Relaxed structures from a DFT study of these cases:
- bulk wurtzite Al0.75Sc0.25N; ordered alloy with zigzag chains of the rarer cation, stress-free
- bulk bcc Mo; stress-free
- a shorted capacitor of wurtzite Al0.75Sc0.25N (0001) between Mo(110) electrodes; 8 cation planes thick, ordered alloy with zigzag chains of the rarer cation, bcc Mo strained to fit the film, abrupt single-domain model

They can include metastable forms, forms that only their symmetry keeps from distorting, and reference structures, such as a clean host or a free molecule. Many lattices were held, and may come from another functional. Learned potentials proposed many of the starting structures, and made any amorphous part.

A periodic stack of film and electrode (48 Al, 55 Mo, 64 N and 16 Sc atoms), relaxed in r2SCAN+rVV10 with its third lattice vector free:
183
Lattice="6.4267 0 0 -0.0649 11.1686 0 2.1965 1.1206 32.0062" pbc="T T T"
Al 1.532 2.846 0.018
Al 4.736 2.819 0.029
N 4.807 8.518 1.791
N 3.291 11.11 1.819
N 4.813 2.801 1.914
N 1.567 2.964 1.906
N 6.512 5.538 1.852
N 1.58 8.405 1.877
N 3.134 5.586 2.039
N 6.275 11.135 2.049
Sc 1.657 0.978 2.402
Al 3.206 9.336 2.44
Al 4.796 0.953 2.502
Al 3.183 3.738 2.48
Al 6.411 3.752 2.495
Al 1.566 6.54 2.483
Sc 4.857 6.574 2.501
Al 6.388 9.309 2.48
N 6.377 9.178 4.349
N 4.696 1.016 4.37
N 3.194 3.614 4.362
N 6.389 3.745 4.399
N 1.448 6.6 4.355
N 3.168 9.316 4.359
N 1.687 0.992 4.527
N 4.862 6.582 4.596
Sc 6.319 11.156 4.942
Al 1.591 2.827 4.98
Al 4.784 2.804 4.976
Sc 3.121 5.57 4.976
Al 6.42 5.586 5.01
Al 1.551 8.384 4.965
Al 4.777 8.428 5.009
Al 3.166 11.174 4.99
N 4.812 2.815 6.888
N 1.59 2.943 6.859
N 6.525 5.532 6.875
N 1.572 8.402 6.88
N 4.777 8.547 6.873
N 3.265 11.118 6.865
N 3.104 5.558 7.084
N 6.291 11.145 7.055
Sc 1.659 0.983 7.479
Al 4.799 0.962 7.495
Al 3.193 3.711 7.498
Al 6.423 3.748 7.48
Al 1.549 6.553 7.508
Sc 4.847 6.571 7.452
Al 3.177 9.338 7.484
Al 6.383 9.31 7.505
N 4.694 1.017 9.37
N 3.189 3.59 9.366
N 6.395 3.738 9.396
N 1.442 6.61 9.376
N 6.38 9.189 9.379
N 3.155 9.318 9.394
N 1.676 0.992 9.596
N 4.869 6.583 9.556
Sc 3.129 5.57 9.929
Al 1.585 2.842 10.012
Al 4.784 2.802 9.987
Al 6.412 5.594 10.016
Al 1.548 8.385 9.996
Al 4.774 8.413 10.009
Al 3.173 11.167 10.007
Sc 6.298 11.151 9.985
N 4.804 2.822 11.903
N 1.586 2.965 11.884
N 6.504 5.541 11.896
N 1.579 8.394 11.91
N 4.777 8.521 11.884
N 3.287 11.108 11.875
N 3.092 5.556 12.018
N 6.285 11.133 12.1
Sc 1.672 0.986 12.436
Al 4.795 0.97 12.515
Al 3.184 3.744 12.52
Al 6.415 3.753 12.499
Al 1.562 6.534 12.521
Sc 4.808 6.549 12.486
Al 3.188 9.332 12.502
Al 6.384 9.283 12.516
N 4.694 1.039 14.383
N 3.185 3.652 14.401
N 6.395 3.738 14.414
N 1.483 6.582 14.406
N 6.391 9.155 14.388
N 3.171 9.323 14.421
N 1.709 1.012 14.527
N 4.821 6.546 14.597
Sc 6.332 11.164 14.905
Al 1.591 2.829 15.016
Al 4.777 2.817 14.991
Al 6.407 5.594 15.011
Al 1.568 8.378 14.996
Al 4.788 8.394 15.025
Al 3.174 11.194 15.022
Sc 3.112 5.559 15.154
N 4.792 2.834 16.905
N 1.585 2.936 16.898
N 6.528 5.551 16.875
N 1.605 8.403 16.929
N 4.817 8.497 16.893
N 3.266 11.137 16.903
N 6.294 11.155 16.973
N 3.087 5.545 17.366
Al 4.82 0.964 17.529
Al 6.403 3.757 17.506
Al 3.239 9.339 17.491
Al 6.403 9.339 17.515
Sc 1.626 0.978 17.607
Al 1.52 6.587 17.618
Sc 4.899 6.552 17.641
Al 3.178 3.656 17.664
Mo 2.872 5.507 19.915
Mo 7.573 3.455 20.145
Mo 2.207 8.614 20.092
Mo 3.972 10.599 20.14
Mo 5.811 1.44 20.215
Mo 3.492 2.425 20.214
Mo 5.241 4.464 20.22
Mo 6.943 6.544 20.24
Mo 4.575 7.625 20.276
Mo 6.322 9.623 20.304
Mo 1.654 11.601 20.406
Mo 3.155 4.015 22.448
Mo 7.274 5.017 22.433
Mo 2.546 7.045 22.447
Mo 3.784 0.96 22.532
Mo 7.857 1.997 22.508
Mo 5.522 2.989 22.464
Mo 4.867 6.019 22.454
Mo 6.641 8.061 22.48
Mo 4.267 9.076 22.466
Mo 1.958 10.076 22.515
Mo 6.018 11.119 22.539
Mo 5.814 1.478 24.796
Mo 3.483 2.504 24.773
Mo 7.558 3.509 24.791
Mo 5.205 4.517 24.751
Mo 2.855 5.518 24.77
Mo 6.935 6.531 24.753
Mo 4.6 7.541 24.757
Mo 2.244 8.549 24.766
Mo 6.326 9.577 24.778
Mo 3.991 10.605 24.789
Mo 1.664 11.619 24.793
Mo 4.896 6.024 27.032
Mo 6.033 11.099 27.031
Mo 3.778 0.956 27.077
Mo 7.898 2.002 27.059
Mo 5.539 2.993 27.093
Mo 3.193 4.014 27.108
Mo 7.24 5.004 27.074
Mo 2.535 7.04 27.053
Mo 6.643 8.045 27.07
Mo 4.242 9.078 27.054
Mo 1.95 10.076 27.075
Mo 5.911 1.512 29.234
Mo 4.449 7.585 29.236
Mo 6.195 9.638 29.204
Mo 8.119 11.467 29.206
Mo 2.834 5.471 29.302
Mo 6.878 6.684 29.283
Mo 3.995 10.608 29.341
Mo 3.616 2.42 29.432
Mo 7.612 3.407 29.415
Mo 5.23 4.606 29.451
Mo 2.139 8.555 29.735
N 6.826 2.187 31.243
N 2.247 10.316 31.201
N 3.622 7.754 31.333
N 8.548 4.829 31.408
N 7.178 7.701 31.374
N 5.375 10.414 31.369
N 5.346 4.739 31.539
N 3.823 2.151 31.652
Sc 8.524 1.144 31.913
Sc 5.369 6.736 31.888
Al 7.004 9.534 31.931
Al 5.379 1.141 31.951
Al 2.193 6.661 31.986
Al 3.816 9.505 31.999
